Relaxed structures from a DFT study of a 5-layer stack of WS2 in AbA CaC AbA BcB CaC stacking; sites lettered from the bottom, anions in capitals

They can include metastable forms, forms that only their symmetry keeps from distorting, and reference structures, such as a clean host or a free molecule. Many lattices were held, and may come from another functional.

A free-standing sheet (10 S and 5 W atoms), relaxed in r2SCAN+rVV10:
15
Lattice="2.7482 -1.5867 0 2.7482 1.5867 0 0 0 43" pbc="T T F"
S 0 0 7.426
W 1.832 0 8.991
S 0 0 10.555
S 3.664 0 13.686
W 0 0 15.251
S 3.664 0 16.816
S 0 0 19.936
W 1.832 0 21.501
S 0 0 23.066
S 1.832 0 26.185
W 3.664 0 27.749
S 1.832 0 29.315
S 3.664 0 32.443
W 0 0 34.008
S 3.664 0 35.573

A free-standing sheet (10 S and 5 W atoms), relaxed in rev-vdW-DF2:
15
Lattice="2.7455 -1.5851 0 2.7455 1.5851 0 0 0 43" pbc="T T F"
S 0 0 7.502
W 1.83 0 9.081
S 0 0 10.66
S 3.661 0 13.712
W 0 0 15.291
S 3.661 0 16.871
S 0 0 19.921
W 1.83 0 21.5
S 0 0 23.08
S 1.83 0 26.13
W 3.661 0 27.709
S 1.83 0 29.289
S 3.661 0 32.34
W 0 0 33.918
S 3.661 0 35.497

A free-standing sheet (10 S and 5 W atoms), relaxed in optB86b-vdW:
15
Lattice="2.7439 -1.5842 0 2.7439 1.5842 0 0 0 43" pbc="T T F"
S 0 0 7.467
W 1.829 0 9.047
S 0 0 10.626
S 3.659 0 13.694
W 0 0 15.275
S 3.659 0 16.855
S 0 0 19.921
W 1.829 0 21.5
S 0 0 23.081
S 1.829 0 26.146
W 3.659 0 27.725
S 1.829 0 29.306
S 3.659 0 32.373
W 0 0 33.953
S 3.659 0 35.532

A free-standing sheet (10 S and 5 W atoms), relaxed in LDA:
15
Lattice="2.7114 -1.5654 0 2.7114 1.5654 0 0 0 43" pbc="T T F"
S 0 0 7.789
W 1.808 0 9.354
S 0 0 10.92
S 3.615 0 13.858
W 0 0 15.425
S 3.615 0 16.991
S 0 0 19.935
W 1.808 0 21.501
S 0 0 23.067
S 1.808 0 26.01
W 3.615 0 27.575
S 1.808 0 29.142
S 3.615 0 32.079
W 0 0 33.645
S 3.615 0 35.21
